Relaxed crystal structures

TlLa2IO8 (C2/m), relaxed in r2SCAN:
{"group": "C2/m", "cell": {"a": 6.713, "b": 7.243, "c": 7.514, "beta": 92.49}, "sites": [["Tl", "2a", 0, 0, 0], ["La", "4i", 0.4526, 0, 0.7405], ["I", "2c", 0, 0, 0.5], ["O", "4i", 0.2726, 0, 0.4603], ["O", "4i", 0.2952, 0, 0.0211], ["O", "8j", 0.0458, 0.1757, 0.6847]]}

PbLaO2Br (Cmcm), relaxed in r2SCAN:
{"group": "Cmcm", "cell": {"a": 5.783, "b": 12.776, "c": 5.827}, "sites": [["Pb", "4c", 0, 0.4097, 0.25], ["La", "4c", 0, 0.0922, 0.25], ["Br", "4c", 0, 0.7497, 0.25], ["O", "8e", 0.244, 0, 0]]}

LiLaTi2O6 (R3), relaxed in r2SCAN:
{"group": "R3", "cell": {"a": 5.406, "c": 13.512}, "sites": [["Ti", "3a", 0, 0, 0.012], ["Ti", "3a", 0, 0, 0.5066], ["La", "3a", 0, 0, 0.2613], ["Li", "3a", 0, 0, 0.7992], ["O", "9b", 0.5611, 0.0074, 0.2439], ["O", "9b", 0.4241, 0.0011, 0.7471]]}

LaTiNbO6 (R3), relaxed in r2SCAN:
{"group": "R3", "cell": {"a": 5.513, "c": 13.543}, "sites": [["Ti", "3a", 0, 0, 0.012], ["Nb", "3a", 0, 0, 0.5099], ["La", "3a", 0, 0, 0.2632], ["O", "9b", 0.5583, 0.0021, 0.2523], ["O", "9b", 0.462, 0.0007, 0.7504]]}

LaTiNbO6 (Cm), relaxed in r2SCAN:
{"group": "Cm", "cell": {"a": 9.889, "b": 3.878, "c": 7.299, "beta": 116.73}, "sites": [["La", "2a", 0, 0, 0], ["Ti", "2a", 0.8082, 0, 0.3679], ["Nb", "2a", 0.164, 0, 0.5961], ["O", "2a", 0.9656, 0, 0.3039], ["O", "2a", 0.0047, 0, 0.6673], ["O", "2a", 0.6539, 0, 0.1106], ["O", "2a", 0.3255, 0, 0.8587], ["O", "2a", 0.2725, 0, 0.4001], ["O", "2a", 0.6918, 0, 0.5585]]}

LaTiVO6 (Cm), relaxed in r2SCAN:
{"group": "Cm", "cell": {"a": 9.537, "b": 3.773, "c": 7.208, "beta": 115.14}, "sites": [["La", "2a", 0, 0, 0], ["Ti", "2a", 0.8135, 0, 0.3727], ["V", "2a", 0.1701, 0, 0.5996], ["O", "2a", 0.9784, 0, 0.3104], ["O", "2a", 0.0195, 0, 0.6678], ["O", "2a", 0.6623, 0, 0.109], ["O", "2a", 0.3228, 0, 0.8382], ["O", "2a", 0.2818, 0, 0.4137], ["O", "2a", 0.6917, 0, 0.563]]}

LiLaTi2O6 (R3), relaxed in PBEsol:
{"group": "R3", "cell": {"a": 5.381, "c": 13.427}, "sites": [["Ti", "3a", 0, 0, 0.011], ["Ti", "3a", 0, 0, 0.5058], ["La", "3a", 0, 0, 0.261], ["Li", "3a", 0, 0, 0.7967], ["O", "9b", 0.5632, 0.0078, 0.2438], ["O", "9b", 0.4224, 0.0022, 0.7465]]}

LaTi2O5F (Cm), relaxed in r2SCAN:
{"group": "Cm", "cell": {"a": 9.899, "b": 3.832, "c": 7.226, "beta": 118.17}, "sites": [["La", "2a", 0, 0, 0], ["Ti", "2a", 0.8048, 0, 0.3948], ["Ti", "2a", 0.139, 0, 0.5669], ["O", "2a", 0.9616, 0, 0.3094], ["O", "2a", 0.0061, 0, 0.6751], ["O", "2a", 0.6493, 0, 0.1205], ["F", "2a", 0.3206, 0, 0.8745], ["O", "2a", 0.2694, 0, 0.4105], ["O", "2a", 0.695, 0, 0.5778]]}

LaTi2O5F (Cm), relaxed in PBEsol:
{"group": "Cm", "cell": {"a": 9.884, "b": 3.82, "c": 7.189, "beta": 118.68}, "sites": [["La", "2a", 0, 0, 0], ["Ti", "2a", 0.8039, 0, 0.3938], ["Ti", "2a", 0.1384, 0, 0.5655], ["O", "2a", 0.9595, 0, 0.306], ["O", "2a", 0.0061, 0, 0.6748], ["O", "2a", 0.6478, 0, 0.1164], ["F", "2a", 0.3223, 0, 0.8749], ["O", "2a", 0.2666, 0, 0.4066], ["O", "2a", 0.6951, 0, 0.5775]]}

LaTi2O5F (Pnma), relaxed in r2SCAN:
{"group": "Pnma", "cell": {"a": 10.729, "b": 7.785, "c": 5.328}, "sites": [["La", "4c", 0.4517, 0.25, 0.022], ["Ti", "8d", 0.3586, 0.5256, 0.542], ["O", "8d", 0.2841, 0.4452, 0.8565], ["O", "8d", 0.5252, 0.4698, 0.7288], ["O", "4c", 0.6261, 0.25, 0.3459], ["F", "4c", 0.3584, 0.25, 0.458]]}

LaTi2O5F (Pnma), relaxed in r2SCAN:
{"group": "Pnma", "cell": {"a": 10.643, "b": 7.68, "c": 5.407}, "sites": [["La", "4c", 0.4604, 0.25, 0.0267], ["Ti", "8d", 0.3545, 0.4874, 0.5265], ["O", "8d", 0.2889, 0.4472, 0.8645], ["O", "8d", 0.5258, 0.469, 0.7252], ["F", "4c", 0.6271, 0.25, 0.3553], ["O", "4c", 0.3524, 0.25, 0.45]]}

LiLaTi2O6 (Cmmm), relaxed in r2SCAN:
{"group": "Cmmm", "cell": {"a": 7.699, "b": 7.814, "c": 7.813}, "sites": [["La", "4i", 0, 0.2526, 0], ["Li", "4f", 0.25, 0.25, 0.5], ["Ti", "8o", 0.2503, 0, 0.2567], ["O", "4g", 0.2654, 0, 0], ["O", "4h", 0.2384, 0, 0.5], ["O", "4k", 0, 0, 0.2087], ["O", "4l", 0, 0.5, 0.2367], ["O", "8m", 0.25, 0.25, 0.242]]}

LiLaTi2O6 (C2/m), relaxed in r2SCAN:
{"group": "C2/m", "cell": {"a": 5.193, "b": 8.769, "c": 6.159, "beta": 112.4}, "sites": [["Ti", "4g", 0, 0.169, 0], ["Li", "2b", 0, 0.5, 0], ["La", "2c", 0, 0, 0.5], ["O", "4i", 0.2045, 0, 0.2009], ["O", "8j", 0.2602, 0.3267, 0.1817]]}

LaTi2O5F (P1), relaxed in PBEsol:
{"group": "P1", "cell": {"a": 5.278, "b": 6.796, "c": 7.554, "alpha": 68.82, "beta": 70.11, "gamma": 83.36}, "sites": [["La", "1a", 0, 0, 0], ["La", "1a", 0.4364, 0.9536, 0.4947], ["Ti", "1a", 0.037, 0.4048, 0.2149], ["Ti", "1a", 0.4597, 0.5788, 0.2851], ["Ti", "1a", 0.5422, 0.4077, 0.7078], ["Ti", "1a", 0.9486, 0.5776, 0.7961], ["O", "1a", 0.0428, 0.8429, 0.7609], ["O", "1a", 0.1793, 0.6633, 0.1614], ["O", "1a", 0.208, 0.3747, 0.9411], ["O", "1a", 0.2663, 0.5823, 0.5619], ["O", "1a", 0.2849, 0.2946, 0.3422], ["O", "1a", 0.5678, 0.8534, 0.2116], ["O", "1a", 0.6689, 0.6665, 0.6788], ["O", "1a", 0.7165, 0.414, 0.4345], ["O", "1a", 0.7527, 0.526, 0.0749], ["O", "1a", 0.8006, 0.2947, 0.8196], ["F", "1a", 0.4301, 0.1067, 0.7459], ["F", "1a", 0.9091, 0.0872, 0.2998]]}
